Relaxed crystal structures

K2MnPdF6 (P21/c), relaxed in r2SCAN+U:
{"group": "P2_1/n", "cell": {"a": 5.952, "b": 5.933, "c": 8.422, "beta": 90.02}, "sites": [["K", "4e", 0.9972, 0.0188, 0.25], ["Pd", "2c", 0, 0.5, 0], ["Mn", "2b", 0.5, 0, 0], ["F", "4e", 0.0449, 0.4941, 0.2575], ["F", "4e", 0.7145, 0.2706, 0.0231], ["F", "4e", 0.2304, 0.2153, 0.9767]]}

Ag2MnPdF6 (P21/c), relaxed in r2SCAN+U:
{"group": "P2_1/n", "cell": {"a": 5.742, "b": 5.845, "c": 8.154, "beta": 89.78}, "sites": [["Ag", "4e", 0.9835, 0.0545, 0.2494], ["Pd", "2c", 0, 0.5, 0], ["Mn", "2b", 0.5, 0, 0], ["F", "4e", 0.1063, 0.4681, 0.2567], ["F", "4e", 0.6918, 0.2917, 0.0549], ["F", "4e", 0.2085, 0.1963, 0.9446]]}

CoMnF5 (C2/c), relaxed in r2SCAN+U:
{"group": "C2/c", "cell": {"a": 8.556, "b": 6.277, "c": 7.371, "beta": 115.64}, "sites": [["Mn", "4e", 0, 0.4621, 0.25], ["Co", "4a", 0, 0, 0], ["F", "4e", 0, 0.1114, 0.25], ["F", "8f", 0.0211, 0.3037, 0.9607], ["F", "8f", 0.2388, 0.0361, 0.6299]]}
